Relaxed surfaces of NiSiTe (R-3m)

Miller indices refer to the conventional cell with roughly a = 3.8 Å, c = 27.3 Å. A slab's termination, or an adsorbate's site, needn't be the most stable one. Unless it was free, the lattice is the bulk crystal's, which may come from another functional.

A (0001) slab (2 Ni, 2 Si and 2 Te atoms), relaxed in RPBE:
6
Lattice="3.8088 0 0 -1.9044 3.2985 0 0 0 20.2594" pbc="T T F"
Te 0 0 7.129
Ni 0 2.199 8.526
Si 1.904 1.1 9.406
Si 0 2.199 10.853
Ni 1.904 1.1 11.734
Te 0 0 13.13

A (0001) slab with H added as an adsorbate (1 H, 6 Ni, 6 Si and 6 Te atoms), relaxed in RPBE with the first 9 atoms held:
19
Lattice="0 6.5971 0 -5.7132 3.2985 0 0 0 20.2594" pbc="T T F"
Te 0 0 5.879
Te -1.904 3.299 5.879
Te -3.809 6.597 5.879
Ni -3.809 2.199 7.276
Ni 0 2.199 7.276
Ni -1.904 5.498 7.276
Si -1.904 1.1 8.156
Si -3.809 4.398 8.156
Si 0 4.398 8.156
Si 0 2.152 9.559
Si -1.882 5.509 9.626
Si -3.831 8.808 9.626
Ni 0 4.345 10.4
Ni -1.853 1.128 10.527
Ni -3.86 4.427 10.527
Te -1.892 3.403 11.819
Te -3.821 6.702 11.819
Te 0 0.259 12.278
H 0 1.574 13.389

A (0001) slab with H added as an adsorbate (1 H, 6 Ni, 6 Si and 6 Te atoms), relaxed in RPBE with the first 9 atoms held:
19
Lattice="0 6.5971 0 -5.7132 3.2985 0 0 0 20.2594" pbc="T T F"
Te 0 0 5.879
Te -1.904 3.299 5.879
Te -3.809 6.597 5.879
Ni -3.809 2.199 7.276
Ni 0 2.199 7.276
Ni -1.904 5.498 7.276
Si -1.904 1.1 8.156
Si -3.809 4.398 8.156
Si 0 4.398 8.156
Si -1.891 5.505 9.549
Si -0.012 2.169 9.619
Si -3.841 8.801 9.619
Ni -3.778 4.416 10.474
Ni -0.058 4.417 10.507
Ni -1.916 7.637 10.507
Te -1.945 3.249 11.852
H -4.653 3.911 11.896
Te -3.872 6.587 11.852
Te -0.461 6.331 12.309

A (0001) slab with H added as an adsorbate (1 H, 6 Ni, 6 Si and 6 Te atoms), relaxed in RPBE with the first 9 atoms held:
19
Lattice="0 6.5971 0 -5.7132 3.2985 0 0 0 20.2594" pbc="T T F"
Te 0 0 5.879
Te -1.904 3.299 5.879
Te -3.809 6.597 5.879
Ni -3.809 2.199 7.276
Ni 0 2.199 7.276
Ni -1.904 5.498 7.276
Si -1.904 1.1 8.156
Si -3.809 4.398 8.156
Si 0 4.398 8.156
Si -3.822 2.207 9.589
Si 0 2.184 9.589
Si -1.891 5.505 9.589
Ni -1.912 1.104 10.493
Ni -3.801 4.402 10.493
Ni 0 4.389 10.493
Te -1.904 3.299 11.829
Te -3.809 6.597 11.829
Te 0 0 11.973
H 0 0 13.725

A (0001) slab (6 Ni, 6 Si and 6 Te atoms), relaxed in RPBE with the first 9 atoms held:
18
Lattice="0 6.5971 0 -5.7132 3.2985 0 0 0 20.2594" pbc="T T F"
Te 0 0 5.879
Te -1.904 3.299 5.879
Te -3.809 6.597 5.879
Ni -3.809 2.199 7.276
Ni 0 2.199 7.276
Ni -1.904 5.498 7.276
Si -1.904 1.1 8.156
Si -3.809 4.398 8.156
Si 0 4.398 8.156
Si -3.809 2.199 9.603
Si 0 2.199 9.603
Si -1.905 5.497 9.603
Ni -1.904 1.1 10.475
Ni -3.809 4.398 10.475
Ni 0 4.398 10.475
Te 0 0 11.859
Te -1.905 3.299 11.859
Te -3.809 6.597 11.859
